Relaxed structures: R3m Ga3PO7(11-20) on Fm-3m KCl(100)

2 cells of Ga3PO7(11-20) on 3 of KCl(100), with [1-102] along [001]; the film is strained by −1.7% and −3.1% in the plane and +2.6% along its normal. The learned potential PET-MAD placed the film on the substrate, for up to three pairs of terminations. DFT then relaxed up to 6 Å on each side of the interface, with the rest of the substrate held and the rest of the film rigid, and the same atoms of each slab alone.

The interface (18 Cl, 30 Ga, 18 K, 70 O and 10 P atoms), relaxed in r2SCAN+rVV10:
146
Lattice="4.4126 4.4126 0 -8.8252 4.4126 0 0 0 50.4" pbc="T T F"
Cl -0.002 0.002 6.596
K -2.207 2.208 6.622
K 2.205 2.208 6.622
Cl -4.415 4.414 6.596
Cl -0.002 4.414 6.596
K -2.207 6.621 6.622
Cl -2.204 2.209 9.714
Cl 2.209 2.209 9.714
K -8.818 4.418 9.714
K -4.405 4.418 9.714
K 0.007 4.418 9.714
Cl -2.204 6.622 9.714
Cl 0 0 12.839
K -2.206 2.206 12.839
K 2.206 2.206 12.839
Cl -4.413 4.413 12.839
Cl 0 4.413 12.839
K -2.206 6.619 12.839
K 0 0 15.959
Cl -2.206 2.206 15.959
Cl 2.206 2.206 15.959
K -4.413 4.413 15.959
K 0 4.413 15.959
Cl -2.206 6.619 15.959
K -2.201 2.179 18.979
K 2.258 2.288 19.117
Cl -4.513 4.378 19.078
Cl -0.015 4.399 19.055
K -2.268 6.529 19.092
Cl -8.712 4.437 19.191
Cl -2.294 2.162 21.881
K -4.688 3.921 22.194
K -0.034 4.329 22.218
Cl -2.491 6.214 22.487
Cl -6.27 6.905 22.456
K 0.136 0.509 22.567
O 0.223 2.563 24.328
O -4.159 4.634 24.478
O -0.412 5.834 24.612
Ga 1.995 3.009 24.693
Ga -2.469 5.388 24.683
O -4.932 8.209 24.796
O -6.929 4.235 25.11
O -2.455 1.972 25.181
P 0.676 5.75 25.705
Ga -0.898 2.815 25.76
Ga -5.317 4.945 25.821
P -3.76 8.025 25.769
O 1.119 4.255 25.965
O -3.322 6.531 25.968
O -1.853 4.379 26.143
O -6.26 6.511 26.194
O 0.212 6.245 27.069
O -4.062 8.482 27.184
O -0.138 2.315 27.426
O -4.545 4.506 27.48
Ga 1.632 2.961 27.57
Ga -2.766 5.144 27.57
Ga -0.478 0.771 28.433
Ga -4.886 2.933 28.421
O 2.193 4.48 28.457
O -2.214 6.655 28.471
O -2.215 3.845 28.783
O -6.637 6.08 28.797
O -1.408 1.88 30.006
O -4.174 2.209 30.003
P -1.432 3.445 30.01
O 0.038 3.789 30.002
O -5.821 4.086 30.006
O -8.586 4.415 30.003
Ga 1.321 5.117 30.001
P -5.844 5.651 30.01
O -4.375 5.996 30.002
Ga -3.092 7.323 30.001
O -2.171 3.842 31.27
O -6.584 6.049 31.27
Ga -0.5 0.744 31.566
Ga -4.913 2.95 31.566
O 2.166 4.473 31.556
O -2.246 6.679 31.556
O -0.039 2.265 32.497
Ga 1.705 2.954 32.492
O -4.452 4.471 32.497
Ga -2.708 5.16 32.492
O 0.035 6.054 32.802
O -4.377 8.261 32.802
O -2.168 1.583 34.051
Ga -0.885 2.911 34.051
O -6.581 3.789 34.051
O 0.798 4.086 34.055
O -1.967 4.415 34.053
Ga -5.298 5.117 34.051
P 0.775 5.651 34.059
O -3.615 6.292 34.055
O -6.38 6.621 34.053
P -3.638 7.857 34.059
O 0.035 6.049 35.319
O -4.377 8.255 35.319
O -0.04 2.267 35.605
Ga 1.706 2.95 35.616
O -4.453 4.473 35.605
Ga -2.707 5.157 35.616
Ga -0.501 0.748 36.541
Ga -4.914 2.954 36.541
O 2.167 4.471 36.547
O -2.245 6.677 36.547
O -2.171 3.848 36.851
O -6.583 6.054 36.851
O -1.408 1.88 38.104
O -4.174 2.209 38.102
P -1.432 3.445 38.109
O 0.038 3.789 38.101
O -5.821 4.086 38.104
O -8.586 4.415 38.102
Ga 1.321 5.117 38.1
P -5.844 5.651 38.109
O -4.375 5.996 38.101
Ga -3.092 7.323 38.1
O -2.234 3.838 39.321
O -6.646 6.045 39.321
O 2.201 4.465 39.631
O -2.211 6.671 39.631
Ga -0.472 0.762 39.696
Ga -4.885 2.969 39.696
Ga 1.643 2.942 40.514
Ga -2.769 5.149 40.514
O -0.125 2.325 40.696
O -4.538 4.531 40.696
O 0.239 6.339 41.072
O -4.174 8.545 41.072
O -1.801 4.33 41.887
O -6.213 6.537 41.887
O 1.127 4.351 42.123
O -3.285 6.558 42.123
Ga -0.836 2.788 42.413
Ga -5.248 4.995 42.413
P 0.664 5.824 42.438
P -3.748 8.03 42.438
O -2.482 2.041 43.033
O -6.895 4.247 43.033
Ga 2.047 3.152 43.306
Ga -2.365 5.358 43.306
O -0.488 5.897 43.487
O -4.901 8.103 43.487
O 0.379 2.589 43.794
O -4.034 4.795 43.794

The strained slab of R3m Ga3PO7(11-20) alone (30 Ga, 70 O and 10 P atoms), relaxed in r2SCAN+rVV10:
110
Lattice="4.4126 4.4126 0 -8.8252 4.4126 0 0 0 33.6" pbc="T T F"
O 0.387 2.582 7.074
O -4.026 4.788 7.074
O -0.489 5.902 7.373
O -4.901 8.108 7.373
Ga 2.053 3.155 7.557
Ga -2.36 5.361 7.557
O -2.478 2.045 7.822
O -6.891 4.251 7.822
Ga -0.837 2.787 8.441
Ga -5.25 4.993 8.441
P 0.668 5.829 8.416
P -3.744 8.035 8.416
O 1.139 4.359 8.733
O -3.273 6.565 8.733
O -1.793 4.333 8.974
O -6.206 6.539 8.974
O 0.248 6.342 9.784
O -4.165 8.548 9.784
O -0.13 2.326 10.161
O -4.542 4.533 10.161
Ga 1.641 2.941 10.343
Ga -2.771 5.148 10.343
Ga -0.472 0.766 11.158
Ga -4.885 2.973 11.158
O 2.201 4.465 11.214
O -2.211 6.672 11.215
O -2.238 3.847 11.547
O -6.651 6.053 11.547
O -1.407 1.878 12.75
O -4.173 2.207 12.748
O 0.039 3.788 12.746
O -5.82 4.085 12.75
O -8.585 4.414 12.748
Ga 1.322 5.116 12.745
O -4.373 5.994 12.746
Ga -3.091 7.322 12.745
P -1.431 3.444 12.754
P -5.843 5.65 12.754
O -2.17 3.841 14.014
O -6.583 6.047 14.014
Ga -0.499 0.743 14.31
Ga -4.912 2.949 14.31
O 2.167 4.472 14.3
O -2.245 6.678 14.3
O -0.038 2.263 15.242
Ga 1.706 2.953 15.236
O -4.45 4.47 15.242
Ga -2.707 5.159 15.236
O 0.037 6.053 15.546
O -4.376 8.259 15.546
O -2.167 1.582 16.795
Ga -0.884 2.909 16.795
O -6.58 3.788 16.795
O 0.799 4.085 16.799
O -1.966 4.414 16.797
Ga -5.297 5.116 16.795
P 0.776 5.65 16.803
O -3.614 6.291 16.799
O -6.379 6.62 16.797
P -3.637 7.856 16.803
O 0.036 6.047 18.064
O -4.376 8.254 18.064
O -0.039 2.265 18.35
O -4.452 4.472 18.35
Ga 1.707 2.949 18.36
Ga -2.705 5.155 18.36
Ga -0.5 0.747 19.285
Ga -4.913 2.953 19.285
O 2.168 4.47 19.291
O -2.244 6.676 19.291
O -2.17 3.847 19.596
O -6.582 6.053 19.596
O -1.407 1.878 20.849
O -4.173 2.207 20.846
O 0.039 3.788 20.845
O -5.82 4.085 20.849
O -8.585 4.414 20.846
Ga 1.322 5.116 20.844
O -4.373 5.994 20.845
Ga -3.091 7.322 20.844
P -1.431 3.444 20.853
P -5.843 5.65 20.853
O -2.233 3.837 22.065
O -6.645 6.043 22.065
Ga -0.471 0.761 22.441
Ga -4.884 2.967 22.441
O 2.203 4.463 22.376
O -2.21 6.67 22.376
Ga 1.644 2.941 23.258
Ga -2.768 5.147 23.258
O -0.124 2.323 23.44
O -4.537 4.529 23.44
O 0.24 6.337 23.816
O -4.172 8.543 23.816
O -1.8 4.329 24.631
O -6.212 6.535 24.631
O 1.128 4.35 24.867
O -3.284 6.556 24.867
Ga -0.835 2.787 25.158
Ga -5.247 4.994 25.158
P 0.665 5.823 25.183
P -3.747 8.029 25.183
O -2.481 2.04 25.777
O -6.893 4.246 25.777
Ga 2.048 3.15 26.05
Ga -2.364 5.357 26.05
O -0.487 5.896 26.232
O -4.899 8.102 26.232
O 0.38 2.587 26.538
O -4.033 4.794 26.538

The interface (18 Cl, 30 Ga, 18 K, 70 O and 10 P atoms), relaxed in r2SCAN+rVV10:
146
Lattice="4.4126 4.4126 0 -8.8252 4.4126 0 0 0 50.4" pbc="T T F"
Cl -0.002 0.002 6.579
K -2.207 2.208 6.605
K 2.205 2.208 6.605
Cl -4.415 4.414 6.579
Cl -0.002 4.414 6.579
K -2.207 6.621 6.605
Cl -2.204 2.209 9.698
Cl 2.209 2.209 9.698
K -8.818 4.418 9.697
K -4.405 4.418 9.697
K 0.007 4.418 9.697
Cl -2.204 6.622 9.698
Cl 0 0 12.822
K -2.206 2.206 12.822
K 2.206 2.206 12.822
Cl -4.413 4.413 12.822
Cl 0 4.413 12.822
K -2.206 6.619 12.822
K 0 0 15.942
Cl -2.206 2.206 15.942
Cl 2.206 2.206 15.942
K -4.413 4.413 15.942
K 0 4.413 15.942
Cl -2.206 6.619 15.942
Cl -4.301 4.481 19.01
K -6.572 6.587 19.016
K -2.109 6.686 18.998
Cl -0.032 0.042 19.079
K -2.231 2.205 19.118
Cl 0.042 4.345 19.182
Cl -1.992 6.939 21.897
K -8.763 4.412 22.248
K -3.961 4.568 22.171
Cl -6.532 6.358 22.178
K -0.025 4.401 22.526
Cl -2.381 2.109 22.643
O 3.22 3.869 24.331
O -1.774 4.686 24.277
Ga -5.862 6.551 24.364
O -4.997 5.004 24.616
O -0.296 2.534 24.739
Ga -2.141 2.974 24.88
O -4.842 2.676 25.38
Ga -1.887 5.826 25.713
O 1.853 2.422 25.915
P -4.663 4.115 25.857
O -3.128 7.068 25.97
O -2.513 1.387 26.07
P 0.346 2.131 26.063
Ga 2.93 4.22 26.122
O 0.257 0.617 26.176
O -3.16 4.15 26.196
O -5.455 4.542 27.087
O -0.252 2.809 27.259
O -0.888 5.371 27.379
Ga -3.348 8.125 27.444
Ga 0.823 6.038 27.579
O -5.237 7.63 27.584
Ga -5.707 6.04 28.418
O -2.984 3.095 28.501
Ga -1.263 3.878 28.46
O -7.402 5.277 28.507
O 1.459 4.722 28.741
O -2.952 6.884 28.764
Ga 0.549 1.57 30.001
O 2.232 2.745 30.006
O -0.533 3.075 30.003
Ga -3.864 3.776 30.001
P 2.209 4.311 30.01
O 3.679 4.655 30.002
O -2.18 4.952 30.006
O -4.946 5.281 30.003
P -2.204 6.517 30.01
O -0.734 6.862 30.002
O 1.47 4.708 31.27
O -2.943 6.914 31.27
O -3.018 3.133 31.556
Ga -1.272 3.816 31.566
O -7.431 5.339 31.556
Ga -5.685 6.022 31.566
O -0.811 5.337 32.498
Ga 0.933 6.026 32.492
O -5.224 7.543 32.498
Ga -3.48 8.232 32.492
O -0.737 2.508 32.802
O -5.149 4.714 32.802
O 0.026 0.539 34.055
P 0.003 2.104 34.059
O 1.472 2.449 34.051
O -4.387 2.745 34.055
Ga 2.755 3.776 34.051
P -4.41 4.311 34.059
O -2.94 4.655 34.051
O 1.673 5.281 34.053
Ga -1.657 5.983 34.051
O -2.739 7.487 34.053
O -0.737 2.502 35.319
O -5.149 4.708 35.319
O -0.812 5.339 35.606
Ga 0.934 6.022 35.616
O -5.225 7.545 35.606
Ga -3.479 8.229 35.616
O -3.017 3.13 36.547
Ga -1.273 3.82 36.541
O -7.43 5.337 36.547
Ga -5.686 6.026 36.541
O 1.47 4.714 36.852
O -2.943 6.92 36.852
Ga 0.549 1.57 38.1
O 2.232 2.745 38.104
O -0.533 3.075 38.102
Ga -3.864 3.776 38.1
P 2.209 4.311 38.109
O 3.679 4.655 38.101
O -2.18 4.952 38.104
O -4.946 5.281 38.102
P -2.204 6.517 38.109
O -0.734 6.862 38.101
O 1.483 4.731 39.374
O -2.929 6.937 39.374
O -2.945 3.029 39.585
O -7.358 5.235 39.585
Ga -1.25 3.779 39.695
Ga -5.663 5.985 39.695
O -0.919 5.402 40.518
Ga 0.801 6.013 40.539
O -5.331 7.608 40.518
Ga -3.611 8.22 40.539
O -0.113 2.852 40.83
O -4.526 5.059 40.83
O -0.152 0.635 41.874
O -4.565 2.841 41.874
P 0.36 2.055 42.038
P -4.052 4.261 42.038
O 1.89 2.04 42.113
Ga 2.649 3.851 42.083
O -2.522 4.246 42.113
Ga -1.764 6.058 42.083
O 1.26 5.016 42.159
O -3.153 7.222 42.159
O -0.171 2.722 43.333
Ga -0.043 4.545 43.27
O -4.584 4.928 43.333
Ga -4.455 6.751 43.27
O 3.239 3.489 43.815
O -1.174 5.695 43.815

The strained slab of R3m Ga3PO7(11-20) alone (30 Ga, 70 O and 10 P atoms), relaxed in r2SCAN+rVV10:
110
Lattice="4.4126 4.4126 0 -8.8252 4.4126 0 0 0 33.6" pbc="T T F"
O 3.357 3.645 7.032
O -1.723 4.626 7.158
O -0.423 2.285 7.337
O -4.943 5.117 7.526
Ga -4.372 6.831 7.558
Ga -2.054 3.027 7.955
O -4.782 2.731 8.133
Ga -1.637 5.783 8.522
P 0.236 2.115 8.695
P -4.652 4.148 8.682
Ga 2.772 4.136 8.697
O -2.959 7.073 8.652
O 1.758 5.72 8.751
O 1.614 2.652 8.875
O 0.191 0.609 8.998
O -3.189 4.237 9.154
O -0.746 2.836 9.69
O -5.553 4.433 9.904
O -0.849 5.414 10.22
O -5.146 7.48 10.17
Ga -3.359 8.201 10.22
Ga 0.889 6.014 10.363
Ga -1.26 3.859 11.208
Ga -5.712 6.024 11.15
O -2.948 3.03 11.331
O -7.434 5.336 11.261
O 1.481 4.658 11.469
O -2.921 6.917 11.501
Ga 0.556 1.575 12.754
O 2.239 2.75 12.758
O -0.526 3.079 12.756
Ga -3.857 3.781 12.754
P 2.216 4.316 12.763
O 3.686 4.66 12.755
O -2.173 4.957 12.758
O -4.939 5.286 12.756
P -2.197 6.522 12.763
O -0.727 6.866 12.755
O 1.477 4.713 14.023
O -2.936 6.919 14.023
O -3.011 3.138 14.309
Ga -1.265 3.821 14.319
O -7.424 5.344 14.309
Ga -5.678 6.027 14.319
Ga 0.94 6.031 15.245
Ga -3.472 8.237 15.245
O -0.804 5.341 15.25
O -5.216 7.548 15.25
O -0.729 2.513 15.555
O -5.142 4.719 15.555
O 0.033 0.544 16.808
P 0.01 2.109 16.812
O 1.479 2.454 16.804
O -4.38 2.75 16.808
Ga 2.762 3.781 16.804
P -4.403 4.316 16.812
O -2.933 4.66 16.804
O 1.68 5.286 16.806
Ga -1.65 5.988 16.804
O -2.732 7.492 16.806
O -0.73 2.507 18.072
O -5.142 4.713 18.072
O -0.805 5.344 18.358
Ga 0.941 6.027 18.369
O -5.218 7.55 18.358
Ga -3.471 8.234 18.369
O -3.01 3.135 19.3
Ga -1.266 3.825 19.294
O -7.423 5.341 19.3
Ga -5.679 6.031 19.294
O 1.477 4.719 19.604
O -2.936 6.925 19.604
Ga 0.556 1.575 20.853
O 2.239 2.75 20.857
O -0.526 3.079 20.855
Ga -3.857 3.781 20.853
P 2.216 4.316 20.862
O 3.686 4.66 20.853
O -2.173 4.957 20.857
O -4.939 5.286 20.855
P -2.197 6.522 20.862
O -0.727 6.866 20.853
O 1.49 4.735 22.127
O -2.922 6.942 22.127
O -2.938 3.034 22.338
O -7.351 5.24 22.338
Ga -1.243 3.784 22.448
Ga -5.655 5.99 22.448
O -0.912 5.407 23.271
Ga 0.809 6.018 23.292
O -5.324 7.613 23.271
Ga -3.604 8.225 23.292
O -0.106 2.857 23.583
O -4.518 5.063 23.583
O -0.145 0.64 24.627
O -4.558 2.846 24.627
P 0.367 2.06 24.791
Ga 2.656 3.856 24.835
P -4.045 4.266 24.791
Ga -1.757 6.062 24.835
O 1.897 2.045 24.866
O -2.515 4.251 24.866
O 1.267 5.021 24.912
O -3.145 7.227 24.912
Ga -0.036 4.549 26.023
Ga -4.448 6.756 26.023
O -0.164 2.727 26.086
O -4.577 4.933 26.086
O 3.246 3.494 26.568
O -1.167 5.7 26.568
